Relaxed structures from a DFT study of B on Ga's site next to interstitial N in GaN (P63mc)

They can include metastable forms, forms that only their symmetry keeps from distorting, and reference structures, such as a clean host or a free molecule. Many lattices were held, and may come from another functional. Learned potentials proposed many of the starting structures, and made any amorphous part.

A supercell with the defect (1 B, 77 Ga and 79 N atoms, net moment 1 μB), relaxed in HSE06:
157
Lattice="11.1438 -2.7574 5.1846 -1.592 -8.2721 10.3692 6.3679 -5.5148 -10.3692" pbc="T T T"
N 7.97 -6.465 -8.439
Ga 6.367 -7.343 -7.773
N 6.363 -7.361 -5.82
N 9.553 -7.344 -5.825
N 12.754 -7.341 -5.818
N 4.758 -4.592 -5.825
Ga 6.365 -9.195 -5.164
Ga 9.557 -9.181 -5.186
Ga 4.776 -6.431 -5.187
Ga 7.948 -6.396 -5.236
Ga 11.144 -6.428 -5.185
N 7.938 -6.437 -3.256
N 6.367 -3.682 -3.25
N 6.344 -9.226 -3.194
N 9.548 -9.195 -3.23
N 12.733 -9.187 -3.222
N 15.92 -9.164 -3.211
N 4.775 -6.449 -3.231
N 11.112 -6.431 -3.233
N 3.187 -3.696 -3.236
Ga 7.961 -10.124 -2.598
Ga 11.144 -10.112 -2.592
Ga 14.331 -10.101 -2.586
Ga 6.361 -7.375 -2.592
Ga 9.526 -7.352 -2.606
Ga 12.691 -7.349 -2.583
Ga 15.84 -7.316 -2.588
Ga 4.785 -4.61 -2.603
Ga 7.95 -4.604 -2.6
Ga 4.766 -10.172 -2.511
N 3.261 -1.911 -0.661
N 7.956 -10.144 -0.644
N 11.144 -10.117 -0.636
N 14.327 -10.116 -0.627
N 3.185 -7.376 -0.632
N 6.352 -7.435 -0.63
N 9.539 -7.364 -0.646
N 12.718 -7.356 -0.629
N 4.804 -4.636 -0.644
N 7.966 -4.621 -0.636
N 11.128 -4.599 -0.643
N 4.688 -10.322 -0.509
Ga 11.201 -11.955 0.004
Ga 14.355 -11.954 0.025
Ga 8.133 -11.948 0.001
Ga 6.323 -9.298 0.025
Ga 9.548 -9.193 -0.004
Ga 12.735 -9.194 0.005
Ga 4.785 -6.47 0.003
Ga 7.941 -6.466 0.001
Ga 11.128 -6.437 -0.001
Ga 14.316 -6.436 -0.002
Ga 3.219 -3.73 0
Ga 6.383 -3.696 0.002
Ga 9.548 -3.676 0.018
Ga 1.676 -1.075 0.004
N 5.811 -12.557 0.183
B 4.514 -11.798 0.18
N 4.503 -11.788 1.828
N 9.568 -14.71 1.948
N 7.986 -11.942 1.926
N 9.545 -9.188 1.95
N 11.149 -11.952 1.956
N 14.347 -11.971 1.99
N 6.348 -9.197 1.967
N 12.735 -9.202 1.96
N 3.125 -9.13 1.968
N 1.576 -6.409 1.955
N 4.779 -6.429 1.956
N 7.96 -6.424 1.958
N 11.141 -6.434 1.955
N 3.195 -3.679 1.954
N 6.381 -3.675 1.958
N 9.566 -3.643 1.99
Ga 6.243 -12.799 2.301
Ga 9.548 -12.875 2.597
Ga 12.733 -12.867 2.611
Ga 4.708 -10.056 2.593
Ga 7.95 -10.113 2.588
Ga 11.136 -10.112 2.592
Ga 14.33 -10.122 2.599
Ga 6.37 -7.351 2.591
Ga 9.549 -7.352 2.591
Ga 12.735 -7.36 2.59
Ga 3.169 -7.316 2.594
Ga 1.588 -4.574 2.59
Ga 4.788 -4.592 2.596
Ga 7.976 -4.581 2.606
Ga 11.153 -4.594 2.587
Ga 3.195 -1.832 2.597
Ga 6.385 -1.838 2.598
N 6.324 -12.849 4.414
N 9.533 -12.865 4.543
N 1.59 -10.111 4.546
N 4.769 -10.092 4.541
N 7.954 -10.103 4.537
N 11.132 -10.101 4.546
N 12.741 -7.357 4.546
N 3.197 -7.339 4.545
N 6.388 -7.329 4.546
N 9.554 -7.341 4.544
N 1.594 -4.581 4.547
N 11.168 -4.578 4.542
N 12.699 -12.848 4.56
N 4.792 -4.581 4.551
N 8.014 -4.533 4.562
N 14.464 -15.444 4.677
Ga 7.909 -11.959 5.127
Ga 4.775 -11.946 5.149
Ga 12.735 -14.671 5.213
Ga 14.297 -11.968 5.211
Ga 11.111 -11.935 5.19
Ga 3.181 -9.183 5.178
Ga 6.367 -9.177 5.174
Ga 9.541 -9.184 5.183
Ga 12.732 -9.198 5.185
Ga 1.608 -6.423 5.164
Ga 4.792 -6.421 5.182
Ga 7.98 -6.396 5.185
Ga 11.144 -6.432 5.183
Ga 6.387 -3.661 5.194
Ga 9.62 -3.583 5.216
N 7.932 -11.953 7.104
N 11.11 -11.933 7.144
N 3.196 -9.2 7.131
N 6.37 -9.185 7.131
N 9.541 -9.183 7.138
N 1.625 -6.439 7.112
N 4.797 -6.432 7.135
N 7.967 -6.419 7.139
N 11.138 -6.422 7.134
N 12.653 -14.686 7.155
Ga 0.024 -7.369 7.661
Ga 9.519 -12.863 7.764
Ga 12.703 -12.85 7.78
Ga 1.613 -10.132 7.756
Ga 4.79 -10.12 7.768
Ga 7.953 -10.12 7.761
Ga 11.133 -10.098 7.775
Ga 3.215 -7.363 7.756
Ga 6.386 -7.352 7.78
Ga 9.552 -7.345 7.777
N 0.259 -7.506 9.579
N 4.813 -10.132 9.73
N 7.969 -10.124 9.722
N 11.151 -10.109 9.732
N 3.282 -7.386 9.708
N 6.409 -7.365 9.741
N 9.563 -7.356 9.732
Ga 11.139 -11.961 10.345
Ga 3.227 -9.218 10.364
Ga 6.395 -9.203 10.386
Ga 9.551 -9.193 10.357
N 11.16 -11.978 12.295
N 9.569 -9.204 12.314
N 6.399 -9.197 12.354
Ga 8.007 -10.074 13.043
